Relaxed surfaces of Mn6GaZnN2 (P4/mmm)

Miller indices refer to the conventional cell with roughly a = 3.9 Å, c = 7.9 Å. A slab's termination, or an adsorbate's site, needn't be the most stable one. Unless it was free, the lattice is the bulk crystal's, which may come from another functional.

A (001) slab (2 Ga, 12 Mn, 4 N and 2 Zn atoms, net moment 0.6 μB), relaxed in r2SCAN with the first 10 atoms held:
20
Lattice="3.9979 0 0 0 4.0174 0 0 0 27.9748" pbc="T T F"
Mn 0 0 11.034
Zn 1.999 2.009 11.034
Mn 1.999 0 12.933
N 0 0 12.975
Mn 0 2.009 13.047
Mn 0 0 14.927
Ga 1.999 2.009 14.927
Mn 0 2.009 16.807
N 0 0 16.88
Mn 1.999 0 16.922
Mn 0 0 7.018
Ga 1.999 2.009 7.173
Mn 0 2.009 9.035
N 0 0 9.101
Mn 1.999 0 9.085
Mn 0 0 18.826
Zn 1.999 2.009 18.83
Mn 1.999 0 20.724
N 0 0 20.805
Mn 0 2.009 20.819

A (001) slab (2 Ga, 12 Mn, 4 N and 2 Zn atoms, net moment 0.2 μB), relaxed in r2SCAN with the first 10 atoms held:
20
Lattice="3.9979 0 0 0 4.0174 0 0 0 27.9558" pbc="T T F"
Mn 0 2.009 11.015
N 0 0 11.087
Mn 1.999 0 11.13
Mn 0 0 13.028
Zn 1.999 2.009 13.028
Mn 1.999 0 14.927
N 0 0 14.969
Mn 0 2.009 15.042
Mn 0 0 16.922
Ga 1.999 2.009 16.922
N 0 0 7.138
Mn 1.999 0 7.075
Mn 0 2.009 7.301
Mn 0 0 9.123
Ga 1.999 2.009 9.136
Mn 0 2.009 18.843
N 0 0 18.869
Mn 1.999 0 18.918
Zn 1.999 2.009 20.733
Mn 0 0 20.929

A (100) slab (3 Ga, 18 Mn, 6 N and 3 Zn atoms, net moment 0.4 μB), relaxed in r2SCAN with the first 10 atoms held:
30
Lattice="3.9979 0 0 0 7.7874 0 0 0 24.3236" pbc="T T F"
Mn 0 0 11.157
N 0 1.953 11.157
Mn 1.999 1.995 11.157
Mn 0 3.894 11.157
N 0 5.835 11.157
Mn 1.999 5.793 11.157
Ga 1.999 0 13.166
Mn 0 1.88 13.166
Zn 1.999 3.894 13.166
Mn 0 5.907 13.166
N 0 1.962 7.132
N 0 5.825 7.132
Mn 0 0 7.184
Mn 1.999 2.007 7.248
Mn 0 3.894 7.169
Mn 1.999 5.781 7.248
Mn 0 1.869 9.144
Mn 0 5.918 9.144
Ga 1.999 0 9.208
Zn 1.999 3.894 9.186
Mn 1.999 1.987 15.138
Mn 1.999 5.8 15.138
Mn 0 0 15.19
N 0 1.954 15.155
Mn 0 3.894 15.222
N 0 5.833 15.155
Ga 1.999 0 17.09
Zn 1.999 3.894 17.065
Mn 0 1.87 17.255
Mn 0 5.917 17.255

A (201) slab (6 Ga, 36 Mn, 12 N and 6 Zn atoms, net moment 0.7 μB), relaxed in r2SCAN with the first 25 atoms held:
60
Lattice="3.9979 0 0 0 16.0845 0 0 0 26.4199" pbc="T T F"
Mn 0 4.215 11.03
Mn 1.999 12.146 11.001
N 0 12.187 11.012
Ga 1.999 6.035 11.5
Mn 0 14.078 11.5
Mn 0 7.856 11.969
N 0 15.968 11.987
Mn 1.999 16.009 11.998
Mn 0 1.763 12.472
Zn 1.999 9.806 12.472
Mn 1.999 3.602 12.946
N 0 3.643 12.957
Mn 0 11.756 12.975
Mn 0 5.534 13.445
Ga 1.999 13.576 13.445
N 0 7.425 13.932
Mn 1.999 7.465 13.943
Mn 0 15.396 13.914
Zn 1.999 1.262 14.417
Mn 0 9.304 14.417
Mn 0 3.212 14.92
Mn 1.999 11.143 14.892
N 0 11.183 14.902
Ga 1.999 5.032 15.39
Mn 0 13.074 15.39
Mn 0 5.691 7.19
Ga 1.999 7.188 7.684
Mn 0 8.87 8.024
Mn 1.999 0.775 8.18
N 0 0.944 8.163
Mn 0 2.748 8.64
Zn 1.999 10.766 8.682
Mn 1.999 4.613 8.991
N 0 4.699 9.003
Mn 0 12.741 8.994
Ga 1.999 14.487 9.614
Mn 0 6.555 9.673
Mn 0 0.201 9.951
N 0 8.449 10.08
Mn 1.999 8.473 10.103
Zn 1.999 2.301 10.541
Mn 0 10.327 10.498
N 0 14.997 15.85
Mn 1.999 15.004 15.807
Mn 0 6.841 15.865
Zn 1.999 8.806 16.314
Mn 0 0.783 16.486
Mn 1.999 2.606 16.78
N 0 2.664 16.841
Mn 0 10.742 16.856
Mn 0 4.554 17.288
Ga 1.999 12.674 17.444
Mn 1.999 6.504 17.741
N 0 6.428 17.84
Mn 0 14.42 17.832
Zn 1.999 0.119 18.132
Mn 0 8.3 18.298
Mn 1.999 10.152 18.613
N 0 10.158 18.78
Mn 0 12.15 19.165
